Relaxed surfaces of NiWO4 (P2/c)

Miller indices refer to the conventional cell with roughly a = 4.6 Å, b = 5.7 Å, c = 4.9 Å, beta = 90.1°. A slab's termination, or an adsorbate's site, needn't be the most stable one. Unless it was free, the lattice is the bulk crystal's, which may come from another functional.

A (010) slab with OH added as an adsorbate (HNi8O33W8, net moment 1 μB), relaxed in r2SCAN with the first 30 atoms held:
50
Lattice="4.9003 0 0 -0.027 9.1612 0 0 0 24.679" pbc="T T F"
O 2.786 1.126 6.119
O 4.551 3.455 6.119
O 2.772 5.707 6.119
O 4.538 8.035 6.119
Ni 1.218 2.29 6.504
Ni 1.205 6.871 6.504
W 3.675 0 7.179
W 3.662 4.581 7.179
O 0.311 1.038 7.655
O 2.126 3.542 7.655
O 0.298 5.619 7.655
O 2.112 8.123 7.655
O 2.776 1.002 8.867
O 4.561 3.578 8.867
O 2.762 5.583 8.867
O 4.548 8.159 8.867
W 1.225 0 9.295
W 1.212 4.581 9.295
Ni 3.668 2.29 10.189
Ni 3.655 6.871 10.189
O 0.463 1.188 10.411
O 1.973 3.392 10.411
O 0.45 5.769 10.411
O 1.96 7.973 10.411
O 2.914 1.188 11.768
O 4.423 3.392 11.768
O 2.9 5.769 11.768
O 4.41 7.973 11.768
Ni 1.218 2.29 11.99
Ni 1.205 6.871 11.99
W 3.687 4.599 12.886
W 3.631 9.146 12.888
O 0.32 0.988 13.315
O 2.121 3.6 13.33
O 0.336 5.584 13.295
O 2.075 8.152 13.281
O 2.75 1.003 14.53
O 4.599 3.535 14.512
O 4.53 8.087 14.499
O 2.79 5.652 14.552
W 1.242 4.574 14.979
W 1.165 9.121 14.98
Ni 3.68 2.265 15.66
Ni 3.66 6.855 15.836
O 0.349 1.113 16.038
O 0.284 5.693 16.006
O 2.055 7.935 15.983
O 2.114 3.461 16.055
O 4.186 7.625 17.334
H 0.179 7.298 17.515

A (010) slab with OH added as an adsorbate (HNi8O33W8, net moment 1 μB), relaxed in HSE06+D4 with the first 30 atoms held:
50
Lattice="4.9003 0 0 -0.027 9.1612 0 0 0 24.679" pbc="T T F"
O 2.786 1.126 6.119
O 4.551 3.455 6.119
O 2.772 5.707 6.119
O 4.538 8.035 6.119
Ni 1.218 2.29 6.504
Ni 1.205 6.871 6.504
W 3.675 0 7.179
W 3.662 4.581 7.179
O 0.311 1.038 7.655
O 2.126 3.542 7.655
O 0.298 5.619 7.655
O 2.112 8.123 7.655
O 2.776 1.002 8.867
O 4.561 3.578 8.867
O 2.762 5.583 8.867
O 4.548 8.159 8.867
W 1.225 0 9.295
W 1.212 4.581 9.295
Ni 3.668 2.29 10.189
Ni 3.655 6.871 10.189
O 0.463 1.188 10.411
O 1.973 3.392 10.411
O 0.45 5.769 10.411
O 1.96 7.973 10.411
O 2.914 1.188 11.768
O 4.423 3.392 11.768
O 2.9 5.769 11.768
O 4.41 7.973 11.768
Ni 1.218 2.29 11.99
Ni 1.205 6.871 11.99
W 3.689 4.601 12.865
W 3.633 9.148 12.865
O 0.304 0.977 13.317
O 2.137 3.61 13.33
O 0.32 5.577 13.288
O 2.092 8.161 13.28
O 2.739 0.994 14.52
O 4.617 3.54 14.497
O 2.783 5.649 14.539
O 4.546 8.087 14.493
W 1.246 4.572 14.975
W 1.17 9.115 14.984
Ni 3.685 2.26 15.63
Ni 3.667 6.857 15.802
O 0.372 1.1 16.038
O 0.298 5.686 15.993
O 2.049 7.939 15.983
O 2.101 3.478 16.057
O 4.213 7.635 17.286
H 0.216 7.331 17.443
